Relaxed structures from a DFT study of these cases:
- the C-C pair (interstitial C) in Rh (Fm-3m); 108-site supercell
- interstitial C in Rh (Fm-3m); 108-site supercell

They can include metastable forms, forms that only their symmetry keeps from distorting, and reference structures, such as a clean host or a free molecule. Many lattices were held, and may come from another functional. Learned potentials proposed many of the starting structures, and made any amorphous part.

A supercell with interstitial C and interstitial C (2 C and 108 Rh atoms), relaxed in r2SCAN:
110
Lattice="0 -11.4155 0 -11.4155 0 0 0 0 -11.4155" pbc="T T T"
Rh -9.492 -9.618 -11.394
Rh -5.699 -9.535 -11.412
Rh -1.938 -9.549 -11.382
Rh -7.478 -7.61 -11.408
Rh -3.818 -7.61 -11.396
Rh -5.699 -5.685 -11.412
Rh -1.938 -5.672 -11.382
Rh -9.492 -5.602 -11.394
Rh -3.811 -3.795 -11.413
Rh -0.013 -3.793 -11.402
Rh -9.51 -1.903 -11.413
Rh -1.905 -1.903 -11.411
Rh -3.811 -0.01 -11.413
Rh -0.013 -0.012 -11.402
C -9.445 -7.61 -11.347
Rh -0.072 -7.61 -11.343
Rh -7.578 -9.545 -9.481
Rh -3.813 -9.522 -9.501
Rh -0.033 -9.549 -9.478
Rh -5.699 -7.61 -9.495
Rh -1.926 -7.61 -9.489
Rh -7.578 -5.676 -9.481
Rh -3.813 -5.699 -9.501
Rh -0.033 -5.672 -9.478
Rh -9.512 -3.792 -9.496
Rh -5.702 -3.793 -9.508
Rh -1.913 -3.791 -9.503
Rh -7.607 -1.903 -9.509
Rh -3.808 -1.903 -9.511
Rh -0.005 -1.903 -9.511
Rh -9.512 -0.013 -9.496
Rh -5.702 -0.012 -9.508
Rh -1.913 -0.015 -9.503
Rh -9.506 -7.61 -9.38
Rh -9.509 -9.535 -7.602
Rh -5.701 -9.517 -7.604
Rh -1.915 -9.522 -7.603
Rh -7.592 -7.61 -7.601
Rh -3.809 -7.61 -7.607
Rh -0.02 -7.61 -7.598
Rh -9.509 -5.685 -7.602
Rh -5.701 -5.703 -7.604
Rh -1.915 -5.699 -7.603
Rh -7.605 -3.793 -7.605
Rh -3.809 -3.797 -7.606
Rh -0.003 -3.795 -7.605
Rh -9.515 -1.903 -7.609
Rh -5.706 -1.903 -7.609
Rh -1.904 -1.903 -7.607
Rh -7.605 -0.012 -7.605
Rh -3.809 -0.008 -7.606
Rh -0.003 -0.01 -7.605
Rh -7.598 -9.522 -5.715
Rh -3.812 -9.517 -5.714
Rh -0.003 -9.535 -5.716
Rh -9.493 -7.61 -5.72
Rh -5.704 -7.61 -5.711
Rh -1.921 -7.61 -5.717
Rh -7.598 -5.699 -5.715
Rh -3.812 -5.703 -5.714
Rh -0.003 -5.685 -5.716
Rh -9.51 -3.795 -5.714
Rh -5.704 -3.797 -5.712
Rh -1.907 -3.793 -5.713
Rh -11.414 -1.903 -5.709
Rh -7.609 -1.903 -5.711
Rh -3.807 -1.903 -5.709
Rh -9.51 -0.01 -5.714
Rh -5.704 -0.008 -5.712
Rh -1.907 -0.012 -5.713
Rh -0.007 -7.61 -3.938
Rh -9.48 -9.549 -3.84
Rh -5.7 -9.522 -3.817
Rh -1.935 -9.545 -3.837
Rh -7.587 -7.61 -3.829
Rh -3.814 -7.61 -3.824
Rh -9.48 -5.672 -3.84
Rh -5.7 -5.699 -3.817
Rh -1.935 -5.676 -3.837
Rh -7.6 -3.791 -3.815
Rh -3.811 -3.793 -3.81
Rh -0.001 -3.792 -3.822
Rh -9.508 -1.903 -3.807
Rh -5.705 -1.903 -3.807
Rh -1.906 -1.903 -3.809
Rh -7.6 -0.015 -3.815
Rh -3.811 -0.012 -3.81
Rh -0.001 -0.013 -3.822
Rh -9.441 -7.61 -1.975
C -0.068 -7.61 -1.971
Rh -0.021 -9.618 -1.924
Rh -7.575 -9.549 -1.936
Rh -3.814 -9.535 -1.906
Rh -5.695 -7.61 -1.922
Rh -2.035 -7.61 -1.91
Rh -7.575 -5.672 -1.936
Rh -3.814 -5.685 -1.906
Rh -0.021 -5.602 -1.924
Rh -9.5 -3.793 -1.916
Rh -5.702 -3.795 -1.905
Rh -1.92 -3.792 -1.903
Rh -7.608 -1.903 -1.907
Rh -3.806 -1.903 -1.901
Rh -0.003 -1.903 -1.905
Rh -9.5 -0.012 -1.916
Rh -5.702 -0.01 -1.905
Rh -1.92 -0.013 -1.903
Rh -7.593 -3.792 0.001
Rh -5.707 -1.903 -0.002
Rh -7.593 -0.013 0.001

A supercell with interstitial C and interstitial C (2 C and 108 Rh atoms), relaxed in r2SCAN:
110
Lattice="0 -11.4155 0 -11.4155 0 0 0 0 -11.4155" pbc="T T T"
Rh -9.479 -9.54 -11.382
Rh -5.708 -9.514 -11.412
Rh -1.936 -9.54 -11.382
Rh -7.597 -7.615 -11.401
Rh -3.819 -7.615 -11.401
Rh -9.46 -5.708 -11.362
Rh -5.708 -5.708 -11.408
Rh -1.956 -5.708 -11.362
Rh -7.597 -3.8 -11.401
Rh -3.819 -3.8 -11.401
Rh -9.479 -1.876 -11.382
Rh -5.708 -1.901 -11.412
Rh -1.936 -1.876 -11.382
Rh -7.593 0 -11.409
Rh -3.823 0 -11.409
Rh 0 0 -11.363
Rh 0 -7.621 -11.315
Rh 0 -3.794 -11.315
Rh -7.6 -9.516 -9.502
Rh -3.816 -9.516 -9.502
Rh 0 -9.518 -9.501
Rh -9.498 -7.615 -9.5
Rh -5.708 -7.613 -9.508
Rh -1.918 -7.615 -9.5
Rh -7.596 -5.708 -9.498
Rh -3.82 -5.708 -9.498
Rh 0 -5.708 -9.501
Rh -9.498 -3.8 -9.5
Rh -5.708 -3.802 -9.508
Rh -1.918 -3.8 -9.5
Rh -7.6 -1.9 -9.502
Rh -3.816 -1.9 -9.502
Rh 0 -1.897 -9.501
Rh -9.507 0 -9.496
Rh -5.708 0 -9.508
Rh -1.909 0 -9.496
Rh -9.51 -9.514 -7.61
Rh -5.708 -9.514 -7.61
Rh -1.906 -9.514 -7.61
Rh -7.605 -7.613 -7.61
Rh -3.81 -7.613 -7.61
Rh 0 -7.607 -7.61
Rh -9.505 -5.708 -7.61
Rh -5.708 -5.708 -7.61
Rh -1.91 -5.708 -7.61
Rh -7.605 -3.802 -7.61
Rh -3.81 -3.802 -7.61
Rh 0 -3.809 -7.61
Rh -9.51 -1.901 -7.61
Rh -5.708 -1.902 -7.61
Rh -1.906 -1.901 -7.61
Rh -7.606 0 -7.61
Rh -3.81 0 -7.61
Rh 0 0 -7.61
Rh -7.6 -9.516 -5.718
Rh -3.816 -9.516 -5.718
Rh 0 -9.518 -5.72
Rh -9.498 -7.615 -5.721
Rh -5.708 -7.613 -5.713
Rh -1.918 -7.615 -5.721
Rh -7.596 -5.708 -5.722
Rh -3.82 -5.708 -5.722
Rh 0 -5.708 -5.72
Rh -9.498 -3.8 -5.721
Rh -5.708 -3.802 -5.713
Rh -1.918 -3.8 -5.721
Rh -7.6 -1.9 -5.718
Rh -3.816 -1.9 -5.718
Rh 0 -1.897 -5.72
Rh -9.507 0 -5.725
Rh -5.708 0 -5.712
Rh -1.909 0 -5.725
Rh 0 -7.621 -3.905
Rh -9.46 -5.708 -3.858
Rh -1.956 -5.708 -3.858
Rh 0 -3.794 -3.905
Rh 0 0 -3.857
Rh -9.479 -9.54 -3.839
Rh -5.708 -9.514 -3.808
Rh -1.936 -9.54 -3.839
Rh -7.597 -7.615 -3.82
Rh -3.819 -7.615 -3.82
Rh -5.708 -5.708 -3.813
Rh -7.597 -3.8 -3.82
Rh -3.819 -3.8 -3.82
Rh -9.479 -1.876 -3.839
Rh -5.708 -1.901 -3.808
Rh -1.936 -1.876 -3.839
Rh -7.593 0 -3.811
Rh -3.823 0 -3.811
Rh 0 -9.673 -1.903
Rh -7.598 -9.518 -1.903
Rh -3.817 -9.518 -1.903
C 0 -7.742 -1.903
Rh -9.413 -7.621 -1.903
Rh -5.708 -7.607 -1.903
Rh -2.003 -7.621 -1.903
Rh -7.598 -5.708 -1.903
Rh -3.817 -5.708 -1.903
Rh 0 -5.708 -1.903
Rh -9.413 -3.794 -1.903
Rh -5.708 -3.809 -1.903
Rh -2.003 -3.794 -1.903
C 0 -3.673 -1.903
Rh -7.598 -1.897 -1.903
Rh -3.817 -1.897 -1.903
Rh 0 -1.742 -1.903
Rh -9.461 0 -1.903
Rh -5.708 0 -1.903
Rh -1.955 0 -1.903

A supercell with interstitial C and interstitial C (2 C and 108 Rh atoms), relaxed in r2SCAN:
110
Lattice="0 -11.4155 0 -11.4155 0 0 0 0 -11.4155" pbc="T T T"
Rh -9.482 -9.529 -11.378
Rh -5.7 -9.515 -11.404
Rh -1.937 -9.541 -11.381
Rh -7.597 -7.603 -11.394
Rh -3.812 -7.608 -11.4
Rh -9.484 -5.681 -11.387
Rh -5.703 -5.704 -11.408
Rh -1.933 -5.682 -11.385
Rh -7.6 -3.805 -11.405
Rh -3.812 -3.802 -11.41
Rh -0.002 -3.805 -11.395
Rh -9.508 -1.916 -11.401
Rh -5.701 -1.905 -11.409
Rh -1.914 -1.907 -11.404
Rh -7.589 -0.007 -11.402
Rh -3.812 -0.008 -11.412
Rh -0.012 -0.011 -11.391
Rh 0 -7.606 -11.313
Rh -7.598 -9.511 -9.505
Rh -3.812 -9.517 -9.506
Rh -0.004 -9.522 -9.506
Rh -9.499 -7.61 -9.505
Rh -5.704 -7.607 -9.512
Rh -1.918 -7.608 -9.506
Rh -11.413 -5.696 -9.506
Rh -7.604 -5.705 -9.506
Rh -3.812 -5.705 -9.506
Rh -9.51 -3.799 -9.505
Rh -5.705 -3.805 -9.51
Rh -1.908 -3.802 -9.506
Rh -7.603 -1.906 -9.508
Rh -3.808 -1.902 -9.51
Rh -0.005 -1.907 -9.511
Rh -9.51 -0.007 -9.505
Rh -5.706 -0.003 -9.509
Rh -1.906 -0.008 -9.506
Rh -9.509 -9.504 -7.617
Rh -5.701 -9.509 -7.617
Rh -1.915 -9.515 -7.618
Rh -7.606 -7.602 -7.617
Rh -3.807 -7.607 -7.614
Rh -0.003 -7.603 -7.618
Rh -9.508 -5.703 -7.612
Rh -5.705 -5.708 -7.613
Rh -1.91 -5.704 -7.615
Rh -7.605 -3.809 -7.617
Rh -3.808 -3.805 -7.613
Rh -0.003 -3.811 -7.618
Rh -9.515 -1.914 -7.617
Rh -5.701 -1.905 -7.617
Rh -1.909 -1.905 -7.617
Rh -7.595 -0.002 -7.617
Rh -3.809 -0.003 -7.612
Rh -0.014 0 -7.618
Rh -9.512 -0.004 -5.81
Rh -7.576 -9.485 -5.742
Rh -3.813 -9.511 -5.72
Rh -0.031 -9.497 -5.745
Rh -9.501 -7.6 -5.732
Rh -5.701 -7.602 -5.712
Rh -1.924 -7.603 -5.721
Rh -7.599 -5.704 -5.719
Rh -3.812 -5.705 -5.714
Rh -0.005 -5.694 -5.722
Rh -9.511 -3.805 -5.729
Rh -5.701 -3.809 -5.713
Rh -1.913 -3.805 -5.718
Rh -7.58 -1.929 -5.738
Rh -3.81 -1.906 -5.715
Rh -0.029 -1.929 -5.736
Rh -5.701 -0.002 -5.723
Rh -1.916 -0.007 -5.729
Rh -0.011 -7.601 -3.909
Rh -5.701 -9.504 -3.809
Rh -1.94 -9.529 -3.836
Rh -9.484 -9.432 -3.834
Rh -7.586 -7.6 -3.817
Rh -3.813 -7.61 -3.819
Rh -9.484 -5.68 -3.834
Rh -5.706 -5.703 -3.81
Rh -1.931 -5.681 -3.834
Rh -7.59 -3.805 -3.807
Rh -3.813 -3.799 -3.808
Rh -0.015 -3.805 -3.82
Rh -9.51 -2.003 -3.808
Rh -5.701 -1.914 -3.803
Rh -1.917 -1.916 -3.81
C -9.514 -0.008 -3.804
Rh -7.508 -0.004 -3.806
Rh -3.813 -0.007 -3.808
Rh -0.104 -0.01 -3.817
Rh -0.029 -9.594 -1.874
Rh -7.573 -9.497 -1.872
Rh -3.812 -9.522 -1.899
C -11.414 -7.603 -1.904
Rh -9.409 -7.601 -1.891
Rh -5.7 -7.603 -1.9
Rh -2.005 -7.606 -1.902
Rh -7.596 -5.694 -1.898
Rh -3.812 -5.696 -1.905
Rh -0.003 -5.607 -1.9
Rh -9.498 -3.805 -1.888
Rh -5.7 -3.811 -1.9
Rh -1.923 -3.805 -1.901
Rh -7.582 -1.929 -1.874
Rh -3.807 -1.907 -1.898
Rh -0.029 -1.93 -1.873
Rh -5.7 0 -1.889
Rh -1.927 -0.011 -1.891
Rh -9.502 -0.01 -1.798
